Relaxed point defects in Ag2HgGeS4 (Pmn21)

Each is one defect in a periodic cell, named by the atoms that it adds and removes. Nearby atoms may have rearranged, and its site needn't be the most stable one. Unless it was free, the lattice is the bulk crystal's, which may come from another functional.

One S vacancy (Ag12Ge6Hg6S23, charge +2), relaxed in r2SCAN:
47
Lattice="0 7.0947 -6.6826 7.8076 0 -6.6826 -7.8076 -7.0947 -6.6826" pbc="T T T"
S 0.029 -2.122 -17.904
Ag -2.069 -1.339 -16.628
S 3.684 2.103 -14.597
S 0.125 2.776 -14.385
S -0.014 -4.37 -14.257
S -1.818 -1.108 -14.157
S 1.727 -1.137 -14.226
Hg -3.832 -2.561 -13.484
Ge -0.048 -2.292 -13.477
Hg 4.528 4.11 -13.462
Ag -1.7 1.374 -13.309
Ag 1.652 1.191 -13.152
S 0.028 -2.203 -11.228
S 3.907 4.352 -10.981
S -3.882 -2.713 -10.888
S -5.706 1.202 -10.909
S -2.159 -5.998 -10.809
S -2.075 1.158 -10.828
S 5.717 1.188 -10.806
Ag 2.273 -1.173 -10.706
S 2.037 1.239 -10.696
Hg -0.092 -4.597 -10.476
Ge -3.908 2.284 -10.153
Ge -3.918 -4.785 -10.108
Ge 3.911 2.31 -10.094
Ag -2.012 -1.259 -9.994
Ag -5.694 -1.177 -10.049
Hg -0.1 2.605 -10.002
Ag 2.216 5.93 -10.04
S -3.86 -4.951 -7.869
S 3.961 2.207 -7.866
S 1.854 5.876 -7.552
S -1.956 -1.209 -7.492
S 6.047 -1.144 -7.482
S -0.141 2.711 -7.46
Hg -4.21 -2.684 -6.852
Ge 0.057 4.836 -6.767
Ag -5.974 -5.883 -6.735
Ge -0.643 -2.659 -6.576
Ag -2.117 1.204 -6.607
Ag 5.968 1.296 -6.579
Ag 1.943 1.82 -6.505
S 0.105 -2.239 -4.589
S -3.694 -2.739 -4.245
S 2.057 1.224 -4.146
Hg -0.052 2.681 -3.48
Ag -1.836 -1.205 -3.278

One S vacancy (Ag12Ge6Hg6S23, charge -2), loosely relaxed in r2SCAN:
47
Lattice="0 7.0947 -6.6826 7.8076 0 -6.6826 -7.8076 -7.0947 -6.6826" pbc="T T T"
S -0.014 -2.154 -17.936
Ag -2.128 -1.219 -16.698
Hg 0.054 1.658 -15.417
S 3.855 2.323 -14.637
S -0.024 -4.437 -14.284
S -1.785 -1.272 -14.203
S 1.827 -1.331 -14.23
Hg 3.82 4.725 -13.694
Hg -3.843 -2.632 -13.422
Ge 0.026 -2.376 -13.388
Ag 1.963 1.121 -13.408
Ag -1.837 1.21 -13.375
S 0.022 -2.565 -11.22
S 3.871 4.401 -11.009
S -2.128 -5.932 -10.885
S -3.824 -2.693 -10.856
S -5.653 1.195 -10.882
S 5.67 1.215 -10.861
S -1.991 1.283 -10.89
S 2.022 1.256 -10.917
Hg -0.007 2.882 -10.251
Ge -3.861 -4.813 -10.155
Ge -3.895 2.321 -10.217
Ge 3.853 2.345 -10.194
Ag -5.71 -1.199 -10.07
Ag -1.718 -1.192 -10.057
Ag 1.827 -1.202 -10.091
Ag 2.117 5.924 -9.976
S 3.797 2.214 -7.955
S -3.855 -4.906 -7.896
S 1.715 -1.128 -7.574
S -0.046 2.741 -7.599
S -1.767 -1.092 -7.547
S 6.033 -1.121 -7.533
S 1.844 5.899 -7.473
Ge -0.037 -2.583 -6.868
Hg -3.718 -2.533 -6.903
Ge 0.007 4.814 -6.805
Ag -5.955 -5.803 -6.652
Ag 1.748 1.224 -6.665
Ag -1.968 1.314 -6.677
Ag 5.833 1.329 -6.659
S 0.029 -1.953 -4.561
S -3.951 -2.679 -4.283
S 2.065 1.256 -4.16
Hg -0.031 2.651 -3.478
Ag -2.086 -1.251 -3.356

One S vacancy (Ag12Ge6Hg6S23, charge +1, atomic moments summing to 0.7 μB), loosely relaxed in r2SCAN:
47
Lattice="0 7.0947 -6.6826 7.8076 0 -6.6826 -7.8076 -7.0947 -6.6826" pbc="T T T"
S 0.021 -2.133 -17.886
Ag -2.081 -1.298 -16.626
S 3.695 2.062 -14.625
S 0.341 2.867 -14.39
S -0.009 -4.367 -14.285
S 1.671 -1.112 -14.245
S -1.841 -1.093 -14.149
Hg -3.853 -2.526 -13.459
Ge -0.073 -2.3 -13.479
Hg 4.485 4.078 -13.49
Ag -1.617 1.416 -13.352
Ag 1.638 1.173 -13.062
S 0.016 -2.258 -11.249
S -5.683 1.208 -10.961
S 3.935 4.327 -10.98
S -3.883 -2.708 -10.879
S -2.136 -5.975 -10.834
S 5.701 1.147 -10.809
S -2.025 1.2 -10.828
Ag 2.219 -1.167 -10.684
S 1.997 1.247 -10.616
Hg -0.054 -4.615 -10.224
Ge -3.89 2.288 -10.191
Ge -3.9 -4.789 -10.11
Ag -5.7 -1.158 -10.064
Ge 3.903 2.282 -10.092
Ag -1.975 -1.229 -10.02
Hg -0.134 2.82 -9.967
Ag 2.224 5.921 -10.049
S -3.836 -4.894 -7.877
S 3.98 2.24 -7.856
S 1.82 5.871 -7.551
S -1.912 -1.241 -7.534
S 6.033 -1.168 -7.493
S -0.158 2.69 -7.43
Hg -4.146 -2.507 -6.982
Ag -5.941 -5.856 -6.783
Ge 0.036 4.817 -6.747
Ag -2.142 1.113 -6.623
Ag 5.981 1.276 -6.605
Ag 1.967 1.787 -6.531
Ge -1.012 -2.975 -6.404
S 0.186 -2.188 -4.64
S -3.736 -2.723 -4.244
S 2.068 1.226 -4.15
Hg -0.081 2.646 -3.517
Ag -1.776 -1.288 -3.31

One S vacancy (Ag12Ge6Hg6S23, charge -1, atomic moments summing to 0.7 μB), relaxed in r2SCAN:
47
Lattice="0 7.0947 -6.6826 7.8076 0 -6.6826 -7.8076 -7.0947 -6.6826" pbc="T T T"
S -0.023 -2.18 -17.94
S 2.033 1.261 -17.483
Ag -2.143 -1.196 -16.751
Hg 0.018 2.103 -15.394
S 3.859 2.311 -14.628
S 0.004 -4.441 -14.29
S 1.794 -1.276 -14.254
S -1.771 -1.251 -14.227
Hg 3.883 4.697 -13.639
Hg -3.835 -2.612 -13.435
Ge 0.021 -2.374 -13.408
Ag 1.937 1.139 -13.44
Ag -1.839 1.193 -13.424
S 0.004 -2.58 -11.239
S 3.867 4.385 -10.983
S -3.851 -2.687 -10.864
S 2.032 1.238 -10.921
S 5.689 1.195 -10.872
S -2.062 1.261 -10.912
S -2.037 -5.871 -10.793
Ge -3.937 2.326 -10.206
Ge 3.872 2.316 -10.183
Hg -0.026 2.763 -10.18
Ge -3.85 -4.801 -10.138
Ag -5.725 -1.168 -10.122
Ag -1.755 -1.204 -10.111
Ag 1.802 -1.222 -10.129
Ag 2.076 5.908 -9.998
S -3.881 -4.897 -7.879
S 3.862 2.199 -7.935
S -1.78 -1.159 -7.58
S 1.745 -1.176 -7.596
S -0.038 2.703 -7.58
S 6.046 -1.125 -7.543
S 1.839 5.887 -7.493
Hg -3.809 -2.528 -6.858
Ge -0.02 -2.486 -6.879
Ge 0.01 4.794 -6.802
Ag 1.828 1.21 -6.7
Ag -1.982 1.266 -6.686
Ag -5.96 -5.841 -6.597
Ag 5.906 1.319 -6.584
S 0.034 -2.087 -4.592
S -3.947 -2.663 -4.257
S 2.109 1.23 -4.188
Hg 0.008 2.627 -3.474
Ag -2.031 -1.267 -3.367

One Ag vacancy (Ag11Ge6Hg6S24, charge -1), relaxed in r2SCAN:
47
Lattice="0 7.0947 -6.6826 7.8076 0 -6.6826 -7.8076 -7.0947 -6.6826" pbc="T T T"
Ag -2.004 -1.255 -16.692
S 3.858 2.225 -14.566
S -0.074 2.69 -14.28
S -1.805 -1.179 -14.179
S 1.808 -1.177 -14.183
S 0.187 -4.426 -14.129
Hg -3.934 -2.553 -13.536
Ge 0.007 -2.32 -13.483
Hg 3.986 4.545 -13.509
Ag 1.773 1.245 -13.357
Ag -2.06 1.327 -13.363
S -7.775 -2.254 -11.223
S -0.021 -2.188 -11.236
S -5.642 1.211 -11.022
S -3.92 -2.719 -10.901
S 3.891 4.392 -10.892
S -2.079 -5.901 -10.834
S -2.098 1.193 -10.838
S 2.123 1.195 -10.847
S 5.756 1.198 -10.804
Hg 0.123 -4.557 -10.276
Hg -0.005 2.586 -10.175
Ge -3.897 -4.795 -10.104
Ge -3.93 2.305 -10.132
Ge 3.932 2.307 -10.118
Ag -2.058 -1.25 -9.982
Ag 2.057 -1.238 -10.039
Ag -5.743 -1.121 -10.028
Ag 2.06 5.911 -9.926
S -4.136 -4.981 -7.897
S 3.918 2.187 -7.88
S -0.042 2.673 -7.564
S -1.833 -1.209 -7.475
S 1.802 -1.231 -7.524
S 6.056 -1.171 -7.476
S 1.809 5.956 -7.443
Hg -3.907 -2.704 -6.876
Ge -0.007 -2.336 -6.794
Ge 0.063 4.763 -6.784
Ag 1.83 1.212 -6.709
Ag 6.01 1.338 -6.664
Ag -1.947 1.247 -6.621
S 0.043 -2.204 -4.555
S -3.876 -2.704 -4.231
S 2.116 1.189 -4.214
Ag -2.009 -1.259 -3.297
Hg 0.078 2.602 -3.305

One Hg vacancy (Ag12Ge6Hg5S24, charge -2), relaxed in r2SCAN:
47
Lattice="0 7.0947 -6.6826 7.8076 0 -6.6826 -7.8076 -7.0947 -6.6826" pbc="T T T"
S -0.003 -2.176 -17.912
S 2.055 1.247 -17.473
Ag -2.092 -1.184 -16.692
S 3.887 2.177 -14.585
S -0.008 2.77 -14.426
S -0.027 -4.367 -14.244
S -1.77 -1.155 -14.181
S 1.809 -1.189 -14.173
Hg 3.931 4.508 -13.597
Hg -3.793 -2.548 -13.427
Ge 0.017 -2.29 -13.36
Ag 1.694 1.283 -13.396
Ag -1.798 1.364 -13.37
S 0.006 -2.52 -11.206
S -3.924 -2.719 -10.854
S 2.108 1.148 -10.864
S 3.905 4.365 -10.944
S -2.082 -5.893 -10.799
S -2.059 1.154 -10.847
S 5.717 1.186 -10.818
Ge -3.926 2.251 -10.169
Hg -0.01 2.575 -10.235
Ge -3.873 -4.843 -10.144
Ag 1.907 -1.318 -10.081
Ge 3.892 2.297 -10.136
Ag -1.874 -1.326 -10.037
Ag -5.728 -1.129 -10.024
Ag 2.116 5.9 -9.986
S -3.965 -4.926 -7.888
S 3.866 2.236 -7.895
S -0.016 2.72 -7.576
S -1.784 -1.183 -7.495
S 1.81 -1.198 -7.524
S 6.027 -1.151 -7.489
S 1.831 5.903 -7.478
Hg -3.878 -2.598 -6.848
Ge 0.015 -2.373 -6.798
Ge 0.021 4.795 -6.777
Ag 1.813 1.206 -6.683
Ag -6.01 -5.823 -6.562
Ag -1.906 1.255 -6.644
Ag 5.879 1.334 -6.572
S 0.055 -2.185 -4.545
S -3.873 -2.727 -4.221
S 2.049 1.214 -4.167
Hg 0.016 2.642 -3.417
Ag -2.016 -1.27 -3.308

One Hg vacancy (Ag12Ge6Hg5S24, charge -1, atomic moments summing to 0.8 μB), relaxed in r2SCAN:
47
Lattice="0 7.0947 -6.6826 7.8076 0 -6.6826 -7.8076 -7.0947 -6.6826" pbc="T T T"
S 0.014 -2.177 -17.912
S 2.05 1.24 -17.481
Ag -2.097 -1.195 -16.719
S 3.872 2.178 -14.566
S -0.047 2.759 -14.424
S -0.034 -4.387 -14.24
S -1.776 -1.161 -14.191
S 1.814 -1.188 -14.179
Hg 3.955 4.516 -13.572
Hg -3.817 -2.541 -13.438
Ge 0.012 -2.3 -13.4
Ag -1.808 1.349 -13.357
Ag 1.699 1.303 -13.433
S 0.061 -2.491 -11.22
S 2.101 1.157 -10.886
S 3.887 4.367 -10.93
S -2.05 -5.881 -10.776
S -3.897 -2.703 -10.833
S -2.061 1.164 -10.835
S 5.707 1.178 -10.82
Hg 0.013 2.582 -10.196
Ge -3.849 -4.847 -10.127
Ag -1.839 -1.342 -10.095
Ag 1.939 -1.285 -10.072
Ge -3.933 2.24 -10.146
Ge 3.889 2.294 -10.126
Ag -5.736 -1.127 -10.033
Ag 2.091 5.919 -10
S -3.949 -4.921 -7.862
S 3.859 2.233 -7.885
S -0.012 2.704 -7.559
S -1.777 -1.181 -7.522
S 1.808 -1.221 -7.52
S 6.027 -1.151 -7.492
S 1.823 5.907 -7.489
Hg -3.859 -2.574 -6.849
Ge 0.002 -2.376 -6.79
Ge 0.018 4.79 -6.782
Ag 1.828 1.18 -6.674
Ag -6.001 -5.822 -6.577
Ag -1.907 1.257 -6.646
Ag 5.86 1.327 -6.553
S 0.027 -2.187 -4.538
S -3.907 -2.735 -4.216
S 2.064 1.241 -4.157
Hg -0.009 2.634 -3.425
Ag -2.042 -1.28 -3.317

One Ge vacancy (Ag12Ge5Hg6S24, charge -4), loosely relaxed in r2SCAN:
47
Lattice="0 7.0947 -6.6826 7.8076 0 -6.6826 -7.8076 -7.0947 -6.6826" pbc="T T T"
S 0.041 -2.199 -17.853
Ag -2.099 -1.251 -16.701
S 3.874 2.253 -14.599
S -0.044 -4.402 -14.33
S -1.772 -1.198 -14.191
S 1.882 -1.315 -14.143
S 0.012 2.802 -14.109
Hg 3.543 4.661 -13.782
Hg -3.829 -2.582 -13.5
Ge 0.041 -2.348 -13.453
Ag 1.689 1.141 -13.446
Ag -1.745 1.281 -13.362
S 0.01 -2.324 -11.246
S 3.887 4.39 -10.965
S -2.107 -5.908 -10.862
S -3.901 -2.728 -10.902
S -5.68 1.186 -10.908
S -2.074 1.194 -10.85
S 2.076 1.229 -10.879
S 5.659 1.132 -10.823
Ge -3.876 2.304 -10.154
Ge 3.865 2.335 -10.175
Ge -3.9 -4.814 -10.102
Hg -0.023 2.872 -10.135
Ag -2.011 -1.247 -9.961
Ag 1.878 5.774 -9.985
Ag -5.717 -1.18 -9.95
Ag 2.102 -1.191 -9.934
Hg 0.08 -4.56 -9.784
S -3.907 -4.884 -7.879
S 3.868 2.239 -7.916
S -1.59 -1.137 -7.565
S 1.586 -1.17 -7.535
S 1.835 5.899 -7.455
S 5.995 -1.182 -7.401
S -0.053 2.709 -7.438
Hg -3.432 -2.476 -6.849
Ag 1.81 1.13 -6.8
Ag -5.989 -5.805 -6.716
Ag -2.022 1.124 -6.69
Ag 5.886 1.278 -6.667
Ge -0.001 4.805 -6.739
S -0.022 -2.143 -4.65
S -3.924 -2.72 -4.251
S 2.126 1.165 -4.194
Hg -0.029 2.485 -3.64
Ag -1.847 -1.386 -3.196

One Ge vacancy (Ag12Ge5Hg6S24, charge -3, atomic moments summing to 0.7 μB), relaxed in r2SCAN:
47
Lattice="0 7.0947 -6.6826 7.8076 0 -6.6826 -7.8076 -7.0947 -6.6826" pbc="T T T"
S 0.033 -2.198 -17.861
Ag -2.111 -1.267 -16.715
S 3.873 2.253 -14.587
S -0.033 -4.404 -14.315
S -1.775 -1.189 -14.2
S 1.875 -1.288 -14.144
S 0.022 2.813 -14.122
Hg 3.633 4.661 -13.731
Hg -3.826 -2.59 -13.51
Ge 0.042 -2.339 -13.468
Ag 1.696 1.162 -13.44
Ag -1.751 1.292 -13.35
S -0.012 -2.312 -11.255
S -2.097 -5.914 -10.855
S -3.912 -2.73 -10.909
S -5.678 1.202 -10.895
S 2.058 1.22 -10.862
S 3.858 4.379 -10.944
S 5.665 1.136 -10.814
S -2.054 1.215 -10.838
Ge 3.863 2.314 -10.16
Ge -3.895 -4.814 -10.103
Ge -3.871 2.312 -10.146
Hg -0.013 2.911 -10.108
Ag -2.038 -1.251 -9.96
Ag -5.719 -1.172 -9.955
Ag 2.034 -1.186 -10.013
Ag 1.848 5.781 -9.986
Hg 0.046 -4.533 -9.819
S -3.898 -4.878 -7.876
S 3.842 2.201 -7.894
S 1.623 -1.214 -7.58
S -1.61 -1.131 -7.567
S -0.051 2.683 -7.452
S 1.826 5.887 -7.461
S 5.999 -1.192 -7.431
Hg -3.457 -2.467 -6.838
Ag 1.814 1.088 -6.754
Ag -5.972 -5.821 -6.706
Ag -2.031 1.12 -6.671
Ag 5.902 1.278 -6.664
Ge 0 4.781 -6.741
S 0.006 -2.15 -4.722
S -3.896 -2.696 -4.219
S 2.115 1.16 -4.177
Hg -0.031 2.509 -3.609
Ag -1.792 -1.38 -3.239

One interstitial S atom (Ag12Ge6Hg6S25, charge -2), loosely relaxed in r2SCAN:
49
Lattice="0 7.0947 -6.6826 7.8076 0 -6.6826 -7.8076 -7.0947 -6.6826" pbc="T T T"
Ag -1.721 -0.993 -16.697
S 3.708 1.997 -14.544
S -0.043 2.845 -14.502
S 1.788 -0.916 -14.181
S -1.833 -0.933 -14.146
S -0.034 -4.123 -13.898
Ag -5.582 0.595 -13.948
Ge -0.007 -2.001 -13.425
Hg 3.767 4.285 -13.29
Hg -3.546 -2.666 -13.217
Ag -1.736 1.536 -13.209
Ag 1.508 1.483 -13.156
S -0.122 -6.99 -13.1
S 0.009 -2.079 -11.174
S -5.568 1.265 -11.108
S -2.272 -5.802 -10.982
S 5.743 1.333 -10.864
Hg -0.014 -4.672 -10.827
S 3.802 -2.615 -10.787
S -2.04 1.338 -10.752
S 2.091 1.323 -10.754
S 4.013 4.467 -10.786
S -3.904 -2.555 -10.708
Ag -5.991 -1.007 -10.076
Ge -3.923 2.355 -10.064
Ag 2.029 5.998 -10.143
Ge -3.899 -4.671 -9.986
Ge 3.929 2.366 -10.045
Ag -1.945 -1.071 -9.885
Ag 1.978 -1.067 -9.862
Hg -0.006 2.701 -9.629
S -1.914 4.847 -7.956
S 4.128 2.144 -7.815
S -3.93 -4.785 -7.75
S 2.095 5.166 -7.735
Ag 5.518 0.205 -7.624
S -1.883 -1.184 -7.367
S 1.822 -1.218 -7.369
S 0.148 2.527 -7.201
Ge -0.048 -2.324 -6.751
Ag -1.953 1.323 -6.755
Hg -4.142 -2.467 -6.674
Ge 0.056 4.959 -6.681
Ag 2.133 1.191 -6.544
S 0.011 -2.318 -4.511
S 0.014 4.659 -4.404
S 2.071 1.33 -4.015
Ag -2.032 -1.032 -3.556
Hg -0.041 2.568 -2.968

One interstitial S atom (Ag12Ge6Hg6S25, charge -1, atomic moments summing to 0.8 μB), loosely relaxed in r2SCAN:
49
Lattice="0 7.0947 -6.6826 7.8076 0 -6.6826 -7.8076 -7.0947 -6.6826" pbc="T T T"
Ag -1.813 -1.081 -16.672
S 3.795 1.97 -14.56
S 5.795 5.03 -14.475
S -0.033 2.846 -14.439
S -1.758 -0.978 -14.151
S 1.876 -0.953 -14.164
S 0.007 -4.151 -14.01
Ge 0.081 -2.048 -13.453
Hg -3.514 -2.655 -13.31
Hg 3.62 4.204 -13.327
Ag 1.578 1.45 -13.194
Ag -1.75 1.475 -13.241
S -0.217 -6.974 -13.119
S 0.032 -2.059 -11.19
S -7.762 -2.391 -11.099
S -5.669 1.247 -10.978
S -2.228 -5.861 -10.931
S 3.795 -2.688 -10.86
S -3.889 -2.651 -10.761
S 5.725 1.24 -10.842
S -2.056 1.274 -10.78
S 2.081 1.255 -10.769
S 4.012 4.414 -10.822
Hg -0.092 -4.543 -10.684
Ge -3.924 2.319 -10.089
Ge 3.912 2.33 -10.083
Ge -3.909 -4.753 -10.02
Ag -5.843 -1.099 -10.025
Ag 2.102 5.864 -10.023
Ag -1.993 -1.145 -9.9
Ag 2.045 -1.129 -9.866
Hg -0.017 2.689 -9.86
S -3.904 -4.813 -7.77
S 3.96 2.177 -7.841
Ag 5.483 0.353 -7.609
S 2.153 5.527 -7.543
S 1.821 -1.182 -7.382
S -1.825 -1.1 -7.394
S 0.19 2.687 -7.369
Ag -5.815 -6.154 -6.971
Hg -3.954 -2.471 -6.778
Ge -0.031 -2.289 -6.754
Ag -1.82 1.408 -6.681
Ge 0.063 4.959 -6.68
Ag 1.942 1.21 -6.499
S 0.019 -2.219 -4.514
S 2.078 1.209 -4
Ag -2.1 -1.162 -3.482
Hg -0.015 2.539 -3.14

One interstitial Ag atom (Ag13Ge6Hg6S24, charge +1), loosely relaxed in r2SCAN:
49
Lattice="0 7.0947 -6.6826 7.8076 0 -6.6826 -7.8076 -7.0947 -6.6826" pbc="T T T"
S -0.045 -2.11 -17.946
Ag -2.202 -1.31 -16.787
S 3.996 2.234 -14.579
S 0.061 -4.293 -14.329
S 1.871 -1.184 -14.268
S -1.799 -1.116 -14.322
S 0.12 2.675 -13.898
Hg -3.849 -2.568 -13.619
Ge 0.007 -2.197 -13.557
Hg 4.034 4.572 -13.585
Ag 2.081 1.135 -13.335
Ag -2.015 1.19 -13.252
S -0.055 -2.031 -11.341
Ag 1.228 -3.995 -11.067
S -2.275 -5.957 -10.962
S -3.877 -2.718 -10.985
S 3.792 4.341 -10.985
S -5.408 1.043 -10.877
S 5.741 1.186 -10.856
S -1.853 1.126 -10.77
S 2.158 1.131 -10.835
Ge -4.061 -4.766 -10.182
Hg 0.172 2.652 -10.202
Ge -3.669 2.225 -10.124
Ge 3.934 2.295 -10.15
Ag -5.772 -1.364 -10.046
Ag 2.104 -1.296 -10.028
Ag -2.068 -1.336 -9.918
Ag 2.108 5.941 -9.945
Hg -0.819 -4.884 -9.361
S -3.933 -4.884 -7.939
S 3.913 2.201 -7.908
S 0.041 2.768 -7.598
S -1.755 -1.173 -7.469
S 1.857 -1.192 -7.527
S 6.058 -1.09 -7.511
S 1.855 5.962 -7.469
Hg -3.844 -2.578 -6.848
Ge 0.039 4.836 -6.812
Ge 0.063 -2.225 -6.708
Ag 1.835 1.222 -6.735
Ag -1.808 1.304 -6.654
Ag 6.043 1.386 -6.729
Ag -6.026 -5.804 -6.645
S 0.051 -2.111 -4.489
S -3.798 -2.779 -4.249
S 1.984 1.212 -4.216
Hg -0.068 2.685 -3.564
Ag -2.038 -1.219 -3.305

One interstitial Hg atom (Ag12Ge6Hg7S24, charge +2), loosely relaxed in r2SCAN:
49
Lattice="0 7.0947 -6.6826 7.8076 0 -6.6826 -7.8076 -7.0947 -6.6826" pbc="T T T"
S -0.061 -2.124 -17.958
Ag -2.22 -1.329 -16.821
S 3.968 2.246 -14.603
S 0.035 -4.291 -14.386
S 1.883 -1.174 -14.331
S -1.814 -1.116 -14.347
S 0.139 2.661 -13.87
Hg -3.872 -2.61 -13.657
Ge 0.015 -2.188 -13.672
Hg 4.038 4.577 -13.567
Ag 2.096 1.113 -13.339
Ag -2.074 1.152 -13.22
S -0.019 -2.037 -11.404
Hg 1.113 -4.091 -11.109
S -2.288 -5.958 -10.963
S -3.862 -2.716 -11.02
S -5.378 1.035 -10.955
S 3.759 4.337 -10.986
S 2.131 1.143 -10.853
S 5.703 1.15 -10.877
S -1.842 1.121 -10.768
Ge -4.095 -4.762 -10.216
Ge 3.919 2.29 -10.165
Hg 0.206 2.705 -10.18
Ag -5.773 -1.388 -10.109
Ge -3.629 2.246 -10.126
Ag -2.053 -1.35 -9.959
Ag 2.14 -1.229 -9.975
Ag 2.06 5.94 -9.968
Hg -0.996 -4.993 -9.183
S -3.942 -4.866 -7.962
S 3.911 2.167 -7.924
S 0.001 2.75 -7.603
S -1.747 -1.172 -7.511
S 1.853 -1.202 -7.504
S 6.048 -1.089 -7.518
S 1.847 5.925 -7.492
Hg -3.816 -2.547 -6.895
Ag -6.05 -5.844 -6.8
Ag 1.817 1.23 -6.766
Ge 0.018 4.822 -6.827
Ge 0.05 -2.225 -6.707
Ag -1.865 1.287 -6.669
Ag 6.047 1.383 -6.73
S -0.008 -2.09 -4.491
S -3.858 -2.789 -4.285
S 1.969 1.202 -4.245
Hg -0.114 2.638 -3.678
Ag -2.114 -1.249 -3.293

One interstitial Ge atom (Ag12Ge7Hg6S24, charge +4), loosely relaxed in r2SCAN:
49
Lattice="0 7.0947 -6.6826 7.8076 0 -6.6826 -7.8076 -7.0947 -6.6826" pbc="T T T"
S 0.046 -2.125 -17.86
S 2.087 1.086 -17.389
Ag -2.101 -1.337 -16.786
S 3.901 2.028 -14.515
S -0.168 -4.451 -14.386
S -1.987 -1.086 -14.257
S 0.02 2.688 -14.092
S 1.737 -1.471 -14.022
Hg -4.174 -2.472 -13.681
Ge -0.355 -2.364 -13.618
Ag 1.857 1.058 -13.352
Hg 4.08 4.326 -13.38
Ag -2.04 1.311 -13.29
Ge 2.09 -3.177 -12.378
S 0.107 -2.481 -11.323
S -3.824 -2.707 -11.023
S -2.161 -6.001 -10.933
S 3.763 4.377 -10.859
S -2.025 1.197 -10.817
S 2.064 1.159 -10.848
S 5.63 1.152 -10.838
Ge -3.953 -4.817 -10.297
Hg 0.084 2.644 -10.215
Ag -2.043 -1.244 -10.1
Ge 3.847 2.305 -10.102
Ge -3.863 2.175 -10.044
Ag 1.979 5.954 -9.957
Hg -0.238 -4.795 -9.869
Ag 2.19 -1.135 -9.875
Ag -5.629 -1.435 -9.837
S -4.008 -4.866 -8.003
S 3.79 2.266 -7.856
Hg -2.938 -2.787 -7.615
S -1.429 -0.973 -7.595
S 0.062 2.864 -7.599
S 5.926 -1.209 -7.507
S 1.698 6.202 -7.458
S 2.064 -1.249 -7.41
Ag 1.731 1.191 -6.821
Ag 5.794 1.244 -6.755
Ge 0.236 -2.266 -6.739
Ge -0.016 4.916 -6.739
Ag -1.774 1.538 -6.573
Ag -6.075 -5.614 -6.44
S -0.032 -2.13 -4.523
S -3.914 -2.803 -4.31
S 2.047 1.2 -4.275
Hg -0.073 2.562 -3.741
Ag -2.053 -1.255 -3.302

One interstitial Ge atom (Ag12Ge7Hg6S24, charge +2), loosely relaxed in r2SCAN:
49
Lattice="0 7.0947 -6.6826 7.8076 0 -6.6826 -7.8076 -7.0947 -6.6826" pbc="T T T"
S 2.057 1.116 -17.497
Ag -2.139 -1.211 -16.577
S 3.84 2.231 -14.552
S -0.004 -4.397 -14.279
S 1.796 -1.225 -14.234
S -0.07 2.691 -14.23
S -1.787 -1.174 -14.125
Hg 3.984 4.584 -13.522
Hg -3.839 -2.552 -13.444
Ge 0.007 -2.329 -13.448
Ag 1.75 1.207 -13.43
Ag -1.932 1.258 -13.278
Ge 3.9 -0.034 -12.054
S 7.649 4.91 -11.26
S 0.091 -2.194 -11.217
S -2.014 -5.939 -10.868
S -3.903 -2.734 -10.862
S 3.882 4.43 -10.92
S -2.124 1.099 -10.795
S 2.132 1.238 -10.827
S 5.65 1.204 -10.849
Ge -3.817 -4.841 -10.166
Hg 0.016 -4.491 -10.172
Ag -5.861 -1.318 -10.067
Ge -3.954 2.204 -10.112
Hg -0.442 2.844 -10.126
Ag -1.97 -1.353 -10
Ag 2.208 -1.221 -10.013
Ge 3.905 2.425 -10.035
Ag 2.087 5.901 -9.926
S -3.954 -5.029 -7.927
S 3.904 2.225 -7.839
S 6.05 -1.195 -7.563
S 0.045 2.673 -7.603
S -1.779 -1.191 -7.511
S 1.829 -1.235 -7.526
S 1.834 5.874 -7.462
Hg -3.869 -2.713 -7.069
Ge 0.022 -2.328 -6.784
Ag -1.875 1.311 -6.764
Ge 0.028 4.757 -6.805
Ag 1.856 1.163 -6.726
Ag 5.931 1.223 -6.678
Ag -6.051 -5.902 -6.619
S 0.047 -2.102 -4.55
S -3.907 -2.839 -4.317
S 2.173 1.158 -4.231
Hg 0.544 2.861 -3.387
Ag -2.158 -1.277 -3.348

One interstitial Ge atom (Ag12Ge7Hg6S24, charge +3, atomic moments summing to 0.8 μB), loosely relaxed in r2SCAN:
49
Lattice="0 7.0947 -6.6826 7.8076 0 -6.6826 -7.8076 -7.0947 -6.6826" pbc="T T T"
S 0.062 -2.131 -17.886
S 2.07 1.102 -17.374
Ag -2.082 -1.334 -16.762
S 3.866 2.051 -14.492
S -0.193 -4.4 -14.382
S -1.986 -1.072 -14.247
S -0.027 2.7 -14.137
S 1.735 -1.391 -14.046
Hg -4.096 -2.525 -13.675
Ge -0.31 -2.313 -13.613
Ag 1.788 1.092 -13.352
Hg 4.073 4.358 -13.431
Ag -2.061 1.331 -13.286
Ge 2.141 -3.2 -12.391
S 0.093 -2.392 -11.321
S -3.841 -2.725 -11.014
S -2.145 -5.991 -10.911
S 2.073 1.161 -10.856
S 3.803 4.372 -10.883
S -2.071 1.184 -10.809
S 5.661 1.153 -10.825
Ge -3.957 -4.835 -10.296
Hg 0.049 2.606 -10.205
Ag -2.064 -1.259 -10.07
Ge 3.864 2.3 -10.117
Hg -0.184 -4.694 -9.973
Ge -3.888 2.208 -10.02
Ag 2.017 5.932 -9.963
Ag 2.192 -1.15 -9.915
Ag -5.62 -1.388 -9.842
S -4.055 -4.876 -8.011
S 3.795 2.229 -7.878
Hg -2.966 -2.809 -7.635
S -1.47 -0.987 -7.568
S 0.042 2.812 -7.598
S 5.963 -1.198 -7.496
S 1.734 6.122 -7.474
S 2.029 -1.254 -7.443
Ag 1.736 1.167 -6.775
Ge 0.008 4.872 -6.763
Ge 0.213 -2.281 -6.746
Ag 5.812 1.242 -6.719
Ag -1.813 1.523 -6.559
Ag -6.173 -5.696 -6.468
S 0.01 -2.175 -4.53
S 2.037 1.176 -4.261
S -3.868 -2.773 -4.21
Hg -0.056 2.591 -3.69
Ag -1.987 -1.241 -3.288
